CdScSbTe (R3m)

CdScSbTe was derived from CdInSbTe (R3m; itself a constructed crystal) by replacing In by Sc.

Method
We optimised the atoms and lattice with plane-wave r2SCAN in our DFT code, keeping the symmetry. For comparison we relaxed it with the hybrid HSE06 (our DFT code) and PBEsol (our DFT code).

Computing times, on virtual CPUs of a shared AMD EPYC server
Method | k-points | One run
r2SCAN (our DFT code) | 10×10×10 | 2.3 min on 1 CPU
PBEsol (our DFT code) | 10×10×10 | 85 s on 1 CPU
SCAN (VASP) | 10×10×10 | not given
MN15-L (VASP) | 10×10×10 | not given
HSE06 (our DFT code) | 10×10×10 | 82 s on 16 CPUs
RPA@r2SCAN (VASP) | n/a | not given
One run is the wall time to compute the 4-atom cell from scratch, at fixed geometry with those k-points, plus any analysis of its bands, orbitals and charges, which differs between methods. The RPA's time for a cell covers about twenty starts of its program, on the primitive cell and several k-meshes, which count as one run.

Spin-orbit coupling is left out of the properties listed below, though the crystal holds Sb and Te.

Structure
data_CdScSbTe
_symmetry_space_group_name_H-M 'R3m'
_symmetry_Int_Tables_number 160
_cell_length_a 4.652
_cell_length_b 4.652
_cell_length_c 22.758
_cell_angle_alpha 90
_cell_angle_beta 90
_cell_angle_gamma 120
loop_
_atom_site_label
_atom_site_fract_x
_atom_site_fract_y
_atom_site_fract_z
Cd1 0 0 0.0009
Sc1 0 0 0.4962
Sb1 0 0 0.1236
Te1 0 0 0.6206

Sc has 3 Sb at 2.83 and 1 Te at 2.83 Å; Cd has 1 Sb at 2.79 and 3 Te at 2.89 Å.

Stability
At 0 K, r2SCAN finds no imaginary vibration at the zone centre. The RPA's numerical error is about 5 meV per atom in a crystal with a clear gap and 15 in one without, or at times three times that, so it doesn't resolve smaller differences. In RPA@r2SCAN (VASP), at the r2SCAN geometry, this crystal's formation energy from the elements is −0.540 eV/atom.

Properties
Band gap (eV): r2SCAN gives 1.73, HSE06 gives 2.23, PBEsol gives 1.33
Formation energy (eV/atom): r2SCAN gives −0.631, HSE06 gives −0.639, PBEsol gives −0.404
Volume per atom (Å³): r2SCAN gives 35.55, HSE06 gives 35.62, PBEsol gives 34.45
Harmonic-mean electron mass (m_e): r2SCAN gives 0.538, HSE06 gives 0.497, PBEsol gives 0.482
Highest TO phonon at Γ (cm⁻¹): r2SCAN gives 228, PBEsol gives 226

In r2SCAN the gap is nearly direct; the valence edge is mainly Sb p and Sc d; the conduction edge is mainly Sc d and Cd s.